Relaxed point defects in LiP3H2 (P6122)

Each is one defect in a periodic cell, named by the atoms that it adds and removes. Nearby atoms may have rearranged, and its site needn't be the most stable one. Unless it was free, the lattice is the bulk crystal's, which may come from another functional.

H in place of one P atom (H37Li18P53, charge +1, atomic moments summing to 0.5 μB), loosely relaxed in r2SCAN:
108
Lattice="8.5249 4.9218 0 0 9.8437 0 0 0 22.6049" pbc="T T T"
H 1.071 3.573 0.198
H 3.865 8.608 0.206
H 7.743 14.03 0.544
H 5.836 3.473 1.054
P 2.204 3.62 1.057
P 4.998 8.531 1.064
P 7.151 13.262 1.597
Li 4.83 6.108 1.845
Li 7.656 10.83 1.977
Li 2.227 1.338 2.137
P 1.396 4.95 2.659
P 4.262 9.856 2.704
P 6.956 5.154 2.95
H 0.868 3.934 3.503
H 3.671 8.837 3.499
P 0.438 0.56 3.711
P 3.215 5.479 3.728
P 6.055 10.329 3.824
H 3.131 2.671 3.997
H 6.378 4.433 4.03
H 0.212 7.618 3.99
H 5.866 7.537 4.104
P 0.828 8.578 4.841
P 3.681 3.671 4.851
P 6.465 8.511 4.952
Li 2.872 7.215 5.634
Li 0.061 2.288 5.653
Li 5.733 12.125 5.669
P 2.079 3.675 6.406
P 7.765 13.529 6.421
P 4.86 8.612 6.496
H 2.662 2.697 7.258
H 8.363 12.546 7.254
H 5.385 7.634 7.385
P 2.522 5.503 7.497
P 8.199 5.512 7.507
P 5.36 10.448 7.545
H 4.874 3.978 7.769
H 2.045 8.942 7.769
H 7.697 8.9 7.793
P 4.322 4.982 8.611
P 1.473 9.925 8.623
P 7.155 9.901 8.646
Li 0.848 6.065 9.398
Li 6.523 6.07 9.403
Li 3.683 11.001 9.429
P 3.532 3.614 10.189
P 0.68 8.529 10.178
P 6.346 8.524 10.21
H 4.676 3.651 11.032
H 1.821 8.545 11.026
H 7.485 8.534 11.061
P 2.163 4.902 11.291
P 7.84 4.892 11.286
P 4.99 9.818 11.31
H 1.791 1.304 11.508
H 4.641 6.227 11.518
H 7.471 11.14 11.508
P 0.659 1.295 12.367
P 3.508 6.226 12.377
P 6.347 11.139 12.379
Li 0.844 3.749 13.151
Li 3.683 8.67 13.171
Li 6.525 13.589 13.156
P 4.323 4.861 13.94
P 1.485 9.781 13.933
P 7.173 9.771 13.936
H 4.885 5.847 14.797
H 2.037 10.775 14.787
H 7.733 10.757 14.795
P 2.509 4.35 15.043
P 5.364 9.266 15.042
P 8.205 14.18 15.045
H 8.317 7.15 15.242
H 5.493 12.075 15.234
H 2.692 7.154 15.317
P 2.084 6.175 16.149
P 7.739 6.177 16.103
P 4.927 11.107 16.108
Li 2.904 2.624 16.88
Li 0.051 7.573 16.92
Li 5.703 7.555 16.903
P 0.814 1.306 17.659
P 3.681 6.137 17.713
P 6.528 11.135 17.665
H 0.245 2.312 18.491
H 5.95 12.104 18.531
H 3.118 7.107 18.592
P 3.264 4.306 18.809
P 6.074 9.31 18.763
P 0.354 9.379 18.854
H 0.85 5.737 19.009
H 6.547 6.074 19.075
H 3.749 10.884 19.072
P 1.426 4.776 19.885
P 7.13 5.103 19.936
P 4.305 9.861 19.887
Li 2.237 8.523 20.382
Li 7.666 8.61 20.62
Li 4.945 3.836 20.721
P 2.14 6.198 21.453
P 5.154 11.165 21.487
P 7.893 6.21 21.632
H 0.994 6.184 22.294
H 6.632 6.312 22.291
H 4.016 11.214 22.341
P 3.531 4.95 22.568
P 6.422 9.765 22.586

H in place of one P atom (H37Li18P53, charge -1, atomic moments summing to 0.4 μB), loosely relaxed in r2SCAN:
108
Lattice="8.5249 4.9218 0 0 9.8437 0 0 0 22.6049" pbc="T T T"
P 3.669 4.969 0.001
P 0.78 9.944 0.043
H 1.227 3.577 0.085
H 6.848 13.513 0.156
H 4.088 8.474 0.279
P 2.292 3.624 1.028
P 5.227 8.507 1.13
P 7.944 13.493 1.062
Li 7.804 11.077 1.844
Li 4.833 6.026 2.067
Li 2.19 11.098 2.053
P 1.428 5.009 2.542
P 7.112 4.946 2.675
P 4.414 9.896 2.671
H 0.709 4.002 3.25
H 6.576 3.911 3.49
H 3.88 8.908 3.544
P 0.436 0.473 3.739
H 3.61 2.5 3.677
P 6.196 10.523 3.75
P 3.127 5.254 3.874
H 6.427 7.718 3.998
H 0.194 7.534 4.104
P 3.246 3.278 4.824
P 0.808 8.532 4.911
P 6.822 8.762 4.885
Li 0.794 2.377 5.473
Li 2.95 7.147 5.567
Li 5.5 12.263 5.604
P 5.086 8.613 6.284
P 7.688 13.645 6.419
H 5.626 7.629 7.157
H 1.662 3.643 7.355
P 8.275 5.659 7.43
H 8.162 12.689 7.361
H 4.375 4.228 7.536
P 5.382 10.417 7.477
H 1.599 3.096 7.865
P 2.546 6.339 7.895
H 2.015 8.933 7.892
H 7.728 8.934 7.868
P 4.158 5.165 8.583
P 7.122 9.926 8.68
P 1.421 9.97 8.668
Li 6.491 6.083 9.277
Li 3.666 11.048 9.317
Li 0.723 6.171 9.571
P 3.434 3.694 10.137
P 6.239 8.524 10.175
P 0.537 8.603 10.2
H 4.584 3.738 10.968
H 7.338 8.472 11.08
H 1.659 8.564 11.074
P 7.704 4.958 11.31
P 4.884 9.829 11.28
P 2.046 4.844 11.35
H 4.497 6.224 11.539
H 7.372 11.121 11.542
H 1.673 1.31 11.554
P 0.548 1.305 12.423
P 3.379 6.202 12.416
P 6.235 11.114 12.398
Li 0.756 3.718 13.219
Li 6.429 3.733 13.159
Li 3.582 8.661 13.153
P 1.372 9.728 13.94
P 7.058 9.724 13.946
P 4.227 4.821 13.951
H 4.802 5.793 14.817
H 1.949 10.689 14.815
H 7.611 10.707 14.812
P 2.44 4.294 15.084
P 5.26 9.188 15.057
P 8.111 14.109 15.062
H 2.604 7.091 15.339
H 8.264 7.061 15.319
H 5.406 11.986 15.302
P 2.034 6.116 16.204
P 7.697 6.086 16.186
P 4.843 11.013 16.173
Li 5.665 7.473 16.944
Li 2.813 2.557 16.951
Li 8.503 12.395 16.953
P 0.803 1.148 17.715
P 3.667 6.073 17.728
P 6.476 10.998 17.701
H 0.253 2.129 18.584
H 3.135 7.052 18.611
H 5.925 11.979 18.572
P 3.214 4.251 18.828
P 0.371 9.173 18.833
P 6.052 9.18 18.817
H 0.899 5.822 19.1
H 6.545 5.774 19.094
H 3.711 10.703 19.108
P 1.452 4.838 19.965
P 7.121 4.809 19.966
P 4.278 9.719 19.963
Li 4.909 3.736 20.739
Li 7.768 8.68 20.708
Li 2.047 8.699 20.774
P 2.289 6.234 21.499
P 7.933 6.238 21.484
P 5.106 11.113 21.505
H 6.783 6.251 22.322
H 1.16 6.212 22.366
H 3.98 11.094 22.372
P 6.513 9.863 22.593
